Relaxed structures: Pm-3m Cu3Au(110) on R-3m B6P(10-11)

4 cells of Cu3Au(110) on 3 of B6P(10-11), with [1-10] along [1-10-1]; the film is strained by −0.1% and −1.8% in the plane and +1.1% along its normal. The learned potential PET-MAD placed the film on the substrate, for up to three pairs of terminations. DFT then relaxed up to 6 Å on each side of the interface, with the rest of the substrate held and the rest of the film rigid, and the same atoms of each slab alone.

The interface (20 Au, 144 B, 60 Cu and 24 P atoms), relaxed in r2SCAN+rVV10:
248
Lattice="5.2341 0 0 0.2464 14.7149 0 0 0 44.8" pbc="T T F"
P 1.048 4.36 6.768
P 2.875 9.265 6.768
P 4.702 14.17 6.768
B 2.199 1.526 7.614
B 3.554 2.469 7.557
B 4.026 6.431 7.614
B 0.147 7.374 7.557
B 0.619 11.336 7.614
B 1.974 12.279 7.557
B 3.708 0.77 7.965
B 2.019 3.204 7.966
B 0.3 5.675 7.965
B 3.846 8.109 7.966
B 2.127 10.58 7.965
B 0.438 13.014 7.966
B 4.657 2.037 8.839
B 3.535 3.653 8.839
B 1.25 6.941 8.839
B 5.362 8.558 8.839
B 3.077 11.846 8.839
B 1.955 13.463 8.839
B 2.183 0.376 8.912
B 1.116 1.918 8.91
B 4.01 5.281 8.912
B 2.943 6.823 8.91
B 0.602 10.186 8.912
B 4.769 11.728 8.91
B 3.676 0.843 9.744
B 2.073 3.152 9.745
B 0.269 5.748 9.744
B 3.9 8.057 9.745
B 2.096 10.653 9.744
B 0.493 12.962 9.745
B 3.642 2.53 10.208
B 0.235 7.434 10.208
B 2.062 12.339 10.208
B 2.183 1.517 10.393
B 4.01 6.422 10.393
B 0.603 11.327 10.393
P 1.09 4.393 10.798
P 2.917 9.298 10.798
P 4.743 14.203 10.798
P 4.639 3.222 11.685
P 1.231 8.127 11.685
P 3.058 13.032 11.685
B 1.724 1.198 12.057
B 3.551 6.103 12.057
B 5.378 11.008 12.057
B 0.253 0.176 12.264
B 2.08 5.081 12.264
B 3.907 9.986 12.264
B 0.229 1.857 12.732
B 3.647 4.471 12.732
B 2.055 6.762 12.732
B 0.24 9.376 12.732
B 3.882 11.667 12.732
B 2.066 14.281 12.732
B 2.794 0.799 13.544
B 1.724 2.339 13.544
B 4.621 5.704 13.544
B 3.551 7.244 13.544
B 1.214 10.609 13.544
B 5.378 12.149 13.544
B 4.513 0.641 13.666
B 2.176 4.006 13.666
B 1.106 5.546 13.666
B 4.003 8.911 13.666
B 2.933 10.451 13.666
B 0.595 13.816 13.666
B 0.253 1.874 14.477
B 3.671 4.488 14.477
B 2.08 6.779 14.477
B 0.264 9.393 14.477
B 3.907 11.684 14.477
B 2.091 14.298 14.477
B 1.82 1.264 14.945
B 3.647 6.169 14.945
B 0.24 11.074 14.945
B 0.349 0.242 15.153
B 2.176 5.147 15.153
B 4.003 10.052 15.153
P 4.496 3.123 15.525
P 1.088 8.028 15.525
P 2.915 12.933 15.525
P 2.812 1.953 16.423
P 4.639 6.858 16.423
P 1.231 11.763 16.423
B 1.724 4.834 16.794
B 3.551 9.739 16.794
B 5.378 14.644 16.794
B 0.253 3.812 17.002
B 2.08 8.717 17.002
B 3.907 13.622 17.002
B 3.636 0.588 17.47
B 1.82 3.202 17.47
B 0.229 5.493 17.47
B 3.647 8.107 17.47
B 2.055 10.398 17.47
B 0.24 13.012 17.47
B 5.131 1.07 18.282
B 2.794 4.435 18.282
B 1.724 5.975 18.282
B 4.621 9.34 18.282
B 3.551 10.88 18.282
B 1.214 14.245 18.282
B 0.349 2.737 18.404
B 4.513 4.277 18.404
B 2.176 7.642 18.404
B 1.106 9.182 18.404
B 4.003 12.547 18.404
B 2.933 14.087 18.404
B 3.66 0.605 19.215
B 1.845 3.219 19.215
B 0.253 5.51 19.215
B 3.671 8.124 19.215
B 2.08 10.415 19.215
B 0.264 13.029 19.215
B 1.82 4.9 19.683
B 3.647 9.805 19.683
B 5.474 14.71 19.683
B 0.349 3.878 19.891
B 2.176 8.783 19.891
B 4.003 13.688 19.891
P 2.678 1.86 20.259
P 4.49 6.752 20.25
P 1.094 11.666 20.258
P 0.999 0.689 21.153
P 2.812 5.582 21.16
P 4.641 10.492 21.156
B 5.139 3.562 21.54
B 1.706 8.454 21.543
B 3.562 13.372 21.551
B 3.67 2.538 21.739
B 0.237 7.428 21.724
B 2.092 12.357 21.73
B 5.245 1.931 22.2
B 3.645 4.222 22.208
B 1.804 6.818 22.203
B 0.196 9.114 22.196
B 3.668 11.729 22.231
B 2.075 14.052 22.209
B 0.973 3.174 23.033
B 5.144 4.678 23.031
B 2.742 8.052 23.044
B 1.683 9.579 23.047
B 4.626 12.989 23.044
B 3.774 1.445 23.123
B 2.687 3.011 23.131
B 0.336 6.329 23.106
B 4.452 7.88 23.089
B 2.175 11.255 23.099
B 1.112 12.845 23.106
B 3.576 14.499 23.051
B 5.266 1.958 23.926
B 0.153 9.095 23.923
B 3.679 4.254 23.959
B 1.809 6.813 23.962
B 3.693 11.729 24
B 2.089 14.099 23.966
B 3.732 2.57 24.54
B 5.23 3.605 24.468
B 0.254 7.444 24.518
B 1.688 8.475 24.456
B 2.142 12.404 24.503
B 3.661 13.424 24.509
P 2.785 5.558 25.048
P 0.857 0.72 25.1
P 4.471 10.27 25.121
Cu 2.148 10.332 25.4
Cu 0.339 12.155 25.526
Cu 1.48 3.908 25.983
Cu 4.262 6.969 26.11
Cu 2.188 13.818 26.175
Cu 4.696 14.307 26.204
Cu 4.404 3.586 26.409
Au 2.794 1.647 26.517
Cu 1.285 7.706 26.462
Cu 0.464 10.03 27.125
Cu 0.263 1.582 27.391
Au 3.196 9.094 27.447
Cu 0.394 5.434 27.549
Au 2.973 5.359 27.607
Au 3.532 12.444 27.64
Cu 0.873 12.55 27.761
Cu 1.714 3.337 28.641
Cu 2.051 14.613 28.663
Cu 4.504 7.249 28.754
Cu 4.558 14.574 28.787
Cu 4.305 3.427 28.851
Cu 1.865 7.243 28.865
Cu 1.997 10.79 29.012
Cu 4.55 10.768 29.098
Au 0.456 1.627 30.118
Cu 3.057 1.627 30.108
Au 0.532 5.309 30.136
Cu 3.144 5.312 30.165
Cu 3.221 8.926 30.169
Au 0.601 8.963 30.212
Au 0.664 12.736 30.231
Cu 3.267 12.748 30.203
Cu 1.807 3.483 31.509
Cu 4.424 3.483 31.509
Cu 1.868 7.162 31.509
Cu 4.485 7.162 31.509
Cu 1.93 10.841 31.509
Cu 4.547 10.841 31.509
Cu 1.991 14.519 31.509
Cu 4.609 14.519 31.509
Cu 0.467 1.644 32.841
Au 3.084 1.644 32.841
Cu 0.529 5.322 32.841
Au 3.146 5.322 32.841
Cu 0.591 9.001 32.841
Au 3.207 9.001 32.841
Cu 0.652 12.68 32.841
Au 3.269 12.68 32.841
Cu 1.81 3.482 34.166
Cu 4.422 3.483 34.162
Cu 1.872 7.161 34.166
Cu 4.484 7.162 34.162
Cu 1.933 10.84 34.166
Cu 4.545 10.84 34.162
Cu 1.995 14.518 34.166
Cu 4.607 14.519 34.162
Au 0.466 1.643 35.464
Cu 3.083 1.642 35.483
Au 0.527 5.322 35.464
Cu 3.144 5.321 35.483
Au 0.589 9 35.464
Cu 3.206 9 35.483
Au 0.651 12.679 35.464
Cu 3.267 12.679 35.483
Cu 1.812 3.482 36.843
Cu 4.422 3.483 36.846
Cu 1.874 7.16 36.843
Cu 4.484 7.161 36.846
Cu 1.935 10.839 36.843
Cu 4.545 10.84 36.846
Cu 1.997 14.518 36.843
Cu 4.607 14.519 36.846
Cu 0.47 1.643 38.042
Cu 0.532 5.322 38.042
Cu 0.594 9 38.042
Cu 0.655 12.679 38.042
Au 3.086 1.644 38.132
Au 3.148 5.323 38.132
Au 3.209 9.002 38.132
Au 3.271 12.681 38.132

The strained slab of Pm-3m Cu3Au(110) alone (20 Au and 60 Cu atoms), relaxed in r2SCAN+rVV10:
80
Lattice="5.2341 0 0 0.2464 14.7149 0 0 0 25.6" pbc="T T F"
Cu 1.726 3.435 6.94
Cu 4.54 3.422 6.936
Cu 1.786 7.112 6.94
Cu 4.603 7.101 6.936
Cu 1.849 10.791 6.939
Cu 4.663 10.778 6.937
Cu 1.909 14.472 6.938
Cu 4.726 14.46 6.938
Au 3.102 1.589 8.001
Au 3.164 5.267 8.004
Au 3.226 8.945 8.002
Au 3.288 12.626 7.999
Cu 0.485 1.591 8.066
Cu 0.546 5.267 8.064
Cu 0.608 8.947 8.063
Cu 0.67 12.626 8.062
Cu 1.85 3.427 9.435
Cu 4.426 3.429 9.431
Cu 1.908 7.107 9.432
Cu 4.484 7.109 9.432
Cu 1.971 10.785 9.432
Cu 4.546 10.789 9.432
Cu 2.031 14.464 9.432
Cu 4.605 14.467 9.434
Au 0.486 1.59 10.731
Cu 3.102 1.59 10.712
Au 0.549 5.269 10.732
Cu 3.167 5.27 10.713
Au 0.609 8.949 10.732
Cu 3.226 8.948 10.713
Au 0.672 12.627 10.731
Cu 3.288 12.626 10.712
Cu 1.824 3.43 12.041
Cu 4.441 3.43 12.041
Cu 1.885 7.109 12.041
Cu 4.503 7.109 12.041
Cu 1.947 10.787 12.041
Cu 4.564 10.787 12.041
Cu 2.009 14.466 12.041
Cu 4.626 14.466 12.041
Cu 0.485 1.591 13.373
Au 3.102 1.591 13.373
Cu 0.546 5.269 13.373
Au 3.163 5.269 13.373
Cu 0.608 8.948 13.373
Au 3.225 8.948 13.373
Cu 0.669 12.627 13.373
Au 3.286 12.627 13.373
Cu 1.827 3.429 14.697
Cu 4.439 3.43 14.694
Cu 1.889 7.108 14.697
Cu 4.501 7.109 14.694
Cu 1.95 10.787 14.697
Cu 4.562 10.787 14.694
Cu 2.012 14.465 14.697
Cu 4.624 14.466 14.694
Au 0.483 1.59 15.996
Cu 3.1 1.589 16.014
Au 0.545 5.269 15.996
Cu 3.161 5.268 16.014
Au 0.606 8.947 15.996
Cu 3.223 8.947 16.014
Au 0.668 12.626 15.996
Cu 3.285 12.625 16.014
Cu 1.829 3.429 17.375
Cu 4.439 3.429 17.378
Cu 1.891 7.107 17.375
Cu 4.501 7.108 17.378
Cu 1.952 10.786 17.375
Cu 4.562 10.787 17.378
Cu 2.014 14.465 17.375
Cu 4.624 14.466 17.378
Cu 0.488 1.59 18.574
Cu 0.549 5.268 18.574
Cu 0.611 8.947 18.574
Cu 0.672 12.626 18.574
Au 3.103 1.591 18.664
Au 3.165 5.27 18.664
Au 3.226 8.949 18.664
Au 3.288 12.627 18.664

The interface (20 Au, 144 B, 60 Cu and 24 P atoms), relaxed in r2SCAN+rVV10:
248
Lattice="5.2341 0 0 0.2464 14.7149 0 0 0 44.8" pbc="T T F"
P 1.048 4.36 6.729
P 2.875 9.265 6.729
P 4.702 14.17 6.729
B 3.554 2.469 7.519
B 0.147 7.374 7.519
B 1.974 12.279 7.519
B 2.199 1.526 7.575
B 4.026 6.431 7.575
B 0.619 11.336 7.575
B 3.708 0.77 7.927
B 2.019 3.204 7.928
B 0.3 5.675 7.927
B 3.846 8.109 7.928
B 2.127 10.58 7.927
B 0.438 13.014 7.928
B 4.657 2.037 8.801
B 3.535 3.653 8.801
B 1.25 6.941 8.801
B 5.362 8.558 8.801
B 3.077 11.846 8.801
B 1.955 13.463 8.801
B 2.183 0.376 8.873
B 1.116 1.918 8.872
B 4.01 5.281 8.873
B 2.943 6.823 8.872
B 0.602 10.186 8.873
B 4.769 11.728 8.872
B 3.676 0.843 9.706
B 2.073 3.152 9.707
B 0.269 5.748 9.706
B 3.9 8.057 9.707
B 2.096 10.653 9.706
B 0.493 12.962 9.707
B 3.642 2.53 10.17
B 0.235 7.434 10.17
B 2.062 12.339 10.17
B 2.183 1.517 10.354
B 4.01 6.422 10.354
B 0.603 11.327 10.354
P 1.09 4.393 10.76
P 2.917 9.298 10.76
P 4.743 14.203 10.76
P 4.639 3.222 11.646
P 1.231 8.127 11.646
P 3.058 13.032 11.646
B 1.724 1.198 12.018
B 3.551 6.103 12.018
B 5.378 11.008 12.018
B 0.253 0.176 12.226
B 2.08 5.081 12.226
B 3.907 9.986 12.226
B 0.229 1.857 12.694
B 3.647 4.471 12.694
B 2.055 6.762 12.694
B 0.24 9.376 12.694
B 3.882 11.667 12.694
B 2.066 14.281 12.694
B 2.794 0.799 13.506
B 1.724 2.339 13.506
B 4.621 5.704 13.506
B 3.551 7.244 13.506
B 1.214 10.609 13.506
B 5.378 12.149 13.506
B 4.513 0.641 13.627
B 2.176 4.006 13.627
B 1.106 5.546 13.627
B 4.003 8.911 13.627
B 2.933 10.451 13.627
B 0.595 13.816 13.627
B 0.253 1.874 14.439
B 3.671 4.488 14.439
B 2.08 6.779 14.439
B 0.264 9.393 14.439
B 3.907 11.684 14.439
B 2.091 14.298 14.439
B 1.82 1.264 14.907
B 3.647 6.169 14.907
B 0.24 11.074 14.907
B 0.349 0.242 15.115
B 2.176 5.147 15.115
B 4.003 10.052 15.115
P 4.496 3.123 15.487
P 1.088 8.028 15.487
P 2.915 12.933 15.487
P 2.812 1.953 16.384
P 4.639 6.858 16.384
P 1.231 11.763 16.384
B 1.724 4.834 16.756
B 3.551 9.739 16.756
B 5.378 14.644 16.756
B 0.253 3.812 16.964
B 2.08 8.717 16.964
B 3.907 13.622 16.964
B 3.636 0.588 17.432
B 1.82 3.202 17.432
B 0.229 5.493 17.432
B 3.647 8.107 17.432
B 2.055 10.398 17.432
B 0.24 13.012 17.432
B 5.131 1.07 18.244
B 2.794 4.435 18.244
B 1.724 5.975 18.244
B 4.621 9.34 18.244
B 3.551 10.88 18.244
B 1.214 14.245 18.244
B 0.349 2.737 18.365
B 4.513 4.277 18.365
B 2.176 7.642 18.365
B 1.106 9.182 18.365
B 4.003 12.547 18.365
B 2.933 14.087 18.365
B 3.66 0.605 19.177
B 1.845 3.219 19.177
B 0.253 5.51 19.177
B 3.671 8.124 19.177
B 2.08 10.415 19.177
B 0.264 13.029 19.177
B 1.82 4.9 19.645
B 3.647 9.805 19.645
B 5.474 14.71 19.645
B 0.349 3.878 19.853
B 2.176 8.783 19.853
B 4.003 13.688 19.853
P 2.674 1.858 20.216
P 4.502 6.761 20.218
P 1.087 11.665 20.221
P 0.991 0.683 21.111
P 2.819 5.594 21.116
P 4.637 10.494 21.125
B 5.139 3.559 21.506
B 1.722 8.461 21.51
B 3.543 13.38 21.506
B 3.664 2.543 21.694
B 0.256 7.438 21.697
B 2.072 12.359 21.696
B 5.235 1.92 22.155
B 3.651 4.236 22.158
B 1.826 6.829 22.176
B 0.22 9.121 22.171
B 3.644 11.748 22.168
B 2.048 14.045 22.166
B 0.971 3.156 22.999
B 5.155 4.693 23.004
B 2.776 8.063 23.015
B 1.715 9.591 22.998
B 4.598 12.993 22.997
B 3.534 14.506 23.012
B 3.746 1.441 23.078
B 2.68 3.017 23.08
B 0.359 6.347 23.083
B 4.488 7.906 23.076
B 2.169 11.258 23.073
B 1.077 12.839 23.073
B 5.25 1.912 23.883
B 3.686 4.264 23.887
B 1.84 6.818 23.946
B 0.212 9.142 23.918
B 3.676 11.75 23.908
B 2.049 14.075 23.933
B 3.753 2.609 24.428
B 5.201 3.57 24.417
B 1.765 8.511 24.424
B 3.6 13.413 24.432
B 0.289 7.474 24.49
B 2.127 12.397 24.475
P 4.59 10.474 25.004
P 0.808 0.614 25.058
P 2.757 5.482 25.06
Cu 1.541 3.658 25.97
Cu 1.057 11.494 26.011
Au 2.691 9.533 26.117
Au 4.467 6.85 26.309
Au 4.658 13.94 26.274
Cu 2.105 13.687 26.408
Au 4.25 3.064 26.528
Cu 1.77 7.072 26.474
Cu 0.683 1.177 27.364
Cu 2.978 5.048 27.601
Cu 3.294 12.038 27.623
Cu 3.152 1.13 27.665
Cu 0.551 8.754 27.654
Cu 0.373 4.915 27.782
Cu 0.468 12.317 28.085
Cu 3.417 8.454 28.168
Au 1.799 3.029 28.883
Au 2.027 14.117 29.037
Cu 4.628 14.228 29.044
Cu 4.417 3.006 29.066
Cu 4.417 6.566 29.115
Au 1.758 6.729 29.101
Au 1.916 10.407 29.052
Cu 4.532 10.422 29.088
Cu 0.471 8.575 30.335
Cu 3.313 12.261 30.331
Cu 0.477 1.235 30.357
Cu 3.058 1.243 30.381
Cu 0.514 4.824 30.394
Cu 3.089 4.836 30.356
Cu 3.087 8.559 30.527
Cu 0.709 12.262 30.491
Cu 1.779 3.046 31.719
Au 4.396 3.046 31.719
Cu 1.841 6.725 31.719
Au 4.458 6.725 31.719
Cu 1.903 10.403 31.719
Au 4.52 10.403 31.719
Cu 1.964 14.082 31.719
Au 4.581 14.082 31.719
Cu 0.44 1.207 33.051
Cu 3.057 1.207 33.051
Cu 0.502 4.885 33.051
Cu 3.119 4.885 33.051
Cu 0.563 8.564 33.051
Cu 3.18 8.564 33.051
Cu 0.625 12.243 33.051
Cu 3.242 12.243 33.051
Au 1.781 3.046 34.361
Cu 4.397 3.047 34.381
Au 1.843 6.724 34.361
Cu 4.459 6.726 34.381
Au 1.904 10.403 34.361
Cu 4.52 10.405 34.381
Au 1.966 14.082 34.361
Cu 4.582 14.083 34.381
Cu 0.421 1.208 35.661
Cu 3.075 1.205 35.663
Cu 0.483 4.887 35.661
Cu 3.137 4.883 35.663
Cu 0.544 8.566 35.661
Cu 3.199 8.562 35.663
Cu 0.606 12.244 35.661
Cu 3.26 12.241 35.663
Cu 1.78 3.046 37.032
Cu 1.842 6.724 37.032
Cu 1.904 10.403 37.032
Cu 1.965 14.082 37.032
Au 4.398 3.045 37.092
Au 4.459 6.724 37.092
Au 4.521 10.402 37.092
Au 4.582 14.081 37.092
Cu 0.541 1.2 38.157
Cu 2.959 1.212 38.158
Cu 0.603 4.878 38.157
Cu 3.02 4.891 38.158
Cu 0.664 8.557 38.157
Cu 3.082 8.569 38.158
Cu 0.726 12.236 38.157
Cu 3.143 12.248 38.158

The strained slab of Pm-3m Cu3Au(110) alone (20 Au and 60 Cu atoms), relaxed in r2SCAN+rVV10:
80
Lattice="5.2341 0 0 0.2464 14.7149 0 0 0 25.6" pbc="T T F"
Au 4.399 3.039 6.937
Au 4.461 6.723 6.937
Au 4.522 10.396 6.937
Au 4.584 14.08 6.937
Cu 1.782 3.04 6.997
Cu 1.844 6.723 6.998
Cu 1.905 10.397 6.998
Cu 1.967 14.079 6.998
Cu 0.454 1.203 8.2
Cu 3.048 1.202 8.199
Cu 0.515 4.881 8.194
Cu 3.11 4.881 8.194
Cu 0.577 8.56 8.2
Cu 3.172 8.559 8.201
Cu 0.639 12.239 8.194
Cu 3.234 12.238 8.195
Au 1.782 3.043 9.589
Cu 4.399 3.044 9.576
Au 1.843 6.719 9.589
Cu 4.46 6.718 9.576
Au 1.905 10.401 9.59
Cu 4.522 10.401 9.576
Au 1.966 14.077 9.589
Cu 4.583 14.077 9.576
Cu 0.435 1.203 10.89
Cu 3.065 1.202 10.891
Cu 0.497 4.881 10.892
Cu 3.127 4.88 10.892
Cu 0.558 8.56 10.89
Cu 3.188 8.559 10.891
Cu 0.62 12.239 10.892
Cu 3.25 12.238 10.892
Cu 1.781 3.042 12.229
Au 4.398 3.042 12.229
Cu 1.843 6.721 12.229
Au 4.46 6.721 12.229
Cu 1.904 10.399 12.229
Au 4.521 10.399 12.229
Cu 1.966 14.078 12.229
Au 4.583 14.078 12.229
Cu 0.442 1.202 13.561
Cu 3.059 1.202 13.561
Cu 0.503 4.881 13.561
Cu 3.12 4.881 13.561
Cu 0.565 8.56 13.561
Cu 3.182 8.56 13.561
Cu 0.626 12.239 13.561
Cu 3.244 12.239 13.561
Au 1.783 3.041 14.871
Cu 4.399 3.043 14.891
Au 1.844 6.72 14.871
Cu 4.46 6.722 14.891
Au 1.906 10.399 14.871
Cu 4.522 10.4 14.891
Au 1.968 14.078 14.871
Cu 4.584 14.079 14.891
Cu 0.423 1.204 16.171
Cu 3.077 1.2 16.173
Cu 0.484 4.883 16.171
Cu 3.139 4.879 16.173
Cu 0.546 8.561 16.171
Cu 3.2 8.558 16.173
Cu 0.608 12.24 16.171
Cu 3.262 12.237 16.173
Cu 1.782 3.041 17.542
Cu 1.844 6.72 17.542
Cu 1.905 10.399 17.542
Cu 1.967 14.077 17.542
Au 4.399 3.041 17.602
Au 4.461 6.719 17.602
Au 4.522 10.398 17.602
Au 4.584 14.077 17.602
Cu 0.543 1.196 18.667
Cu 2.96 1.208 18.668
Cu 0.604 4.874 18.667
Cu 3.022 4.887 18.668
Cu 0.666 8.553 18.667
Cu 3.083 8.565 18.668
Cu 0.727 12.232 18.667
Cu 3.145 12.244 18.668
